Relaxed surfaces of Pt2GeSi (P21/m)

Miller indices refer to the conventional cell with roughly a = 5.7 Å, b = 3.7 Å, c = 6.1 Å, beta = 90.2°. A slab's termination, or an adsorbate's site, needn't be the most stable one. Unless it was free, the lattice is the bulk crystal's, which may come from another functional.

A (011) slab with H added as an adsorbate (6 Ge, 1 H, 12 Pt and 6 Si atoms), relaxed in RPBE with the first 14 atoms held:
25
Lattice="5.7749 0 0 -0.0316 7.1968 0 0 0 22.6893" pbc="T T F"
Ge 4.723 0.799 5.733
Si 3.952 4.39 6.123
Pt -0.008 5.813 6.912
Pt 2.944 2.291 6.959
Pt 2.932 6.48 7.025
Pt 5.717 2.991 7.154
Ge 1.045 0.8 7.749
Si 1.806 4.396 7.765
Si 4.014 2.621 9.095
Ge 4.607 6.26 9.102
Pt 2.783 4.615 9.984
Pt 0.056 1.199 10.127
Pt 5.688 4.103 10.062
Pt 2.96 0.688 10.205
Si 1.724 2.68 11.078
Ge 1.099 6.242 11.067
Si 3.946 0.897 12.447
Ge 4.743 4.474 12.436
Pt 0.049 2.291 13.088
Pt 2.806 5.997 13.085
Pt 2.815 3.003 13.189
Pt 5.736 6.663 13.272
Si 1.812 0.874 14.093
Ge 1.064 4.516 14.442
H 2.07 0.895 15.57

A (011) slab with CO added as an adsorbate (1 C, 6 Ge, 1 O, 12 Pt and 6 Si atoms), relaxed in RPBE with the first 14 atoms held:
26
Lattice="5.7749 0 0 -0.0316 7.1968 0 0 0 22.6893" pbc="T T F"
Ge 4.723 0.799 5.733
Si 3.952 4.39 6.123
Pt -0.008 5.813 6.912
Pt 2.944 2.291 6.959
Pt 2.932 6.48 7.025
Pt 5.717 2.991 7.154
Ge 1.045 0.8 7.749
Si 1.806 4.396 7.765
Si 4.014 2.621 9.095
Ge 4.607 6.26 9.102
Pt 2.783 4.615 9.984
Pt 0.056 1.199 10.127
Pt 5.688 4.103 10.062
Pt 2.96 0.688 10.205
Si 1.728 2.687 11.084
Ge 1.095 6.236 11.07
Si 3.994 0.882 12.396
Ge 4.766 4.465 12.451
Pt 0.056 2.287 13.071
Pt 2.831 5.979 13.121
Pt 2.843 2.988 13.213
Pt 5.736 6.644 13.287
Si 1.831 0.859 13.956
Ge 1.084 4.493 14.466
C 2.07 0.826 15.802
O 2.233 0.812 16.949

A (011) slab with CO added as an adsorbate (1 C, 6 Ge, 1 O, 12 Pt and 6 Si atoms), relaxed in RPBE with the first 14 atoms held:
26
Lattice="5.7749 0 0 -0.0316 7.1968 0 0 0 22.6893" pbc="T T F"
Ge 4.723 0.799 5.733
Si 3.952 4.39 6.123
Pt -0.008 5.813 6.912
Pt 2.944 2.291 6.959
Pt 2.932 6.48 7.025
Pt 5.717 2.991 7.154
Ge 1.045 0.8 7.749
Si 1.806 4.396 7.765
Si 4.014 2.621 9.095
Ge 4.607 6.26 9.102
Pt 2.783 4.615 9.984
Pt 0.056 1.199 10.127
Pt 5.688 4.103 10.062
Pt 2.96 0.688 10.205
Si 1.777 2.679 11.063
Ge 1.058 6.253 11.192
Si 4.096 0.909 12.333
Ge 4.834 4.545 12.456
Pt 0.167 2.323 12.965
Pt 2.841 6.036 13.009
Pt 2.966 3.017 13.155
Pt 0.03 6.692 13.649
Si 2.035 0.937 14.043
Ge 1.249 4.336 14.507
C 5.182 6.785 15.482
O 4.83 6.848 16.579

A (011) slab (6 Ge, 12 Pt and 6 Si atoms), relaxed in RPBE with the first 14 atoms held:
24
Lattice="5.7749 0 0 -0.0316 7.1968 0 0 0 22.6893" pbc="T T F"
Ge 4.723 0.799 5.733
Si 3.952 4.39 6.123
Pt -0.008 5.813 6.912
Pt 2.944 2.291 6.959
Pt 2.932 6.48 7.025
Pt 5.717 2.991 7.154
Ge 1.045 0.8 7.749
Si 1.806 4.396 7.765
Si 4.014 2.621 9.095
Ge 4.607 6.26 9.102
Pt 2.783 4.615 9.984
Pt 0.056 1.199 10.127
Pt 5.688 4.103 10.062
Pt 2.96 0.688 10.205
Si 1.728 2.682 11.093
Ge 1.11 6.24 11.089
Si 3.94 0.908 12.422
Ge 4.698 4.507 12.44
Pt 0.025 2.318 13.04
Pt 2.797 3.015 13.228
Pt 2.782 6.025 13.174
Pt 5.724 6.691 13.278
Si 1.793 0.919 14.068
Ge 1.021 4.508 14.461
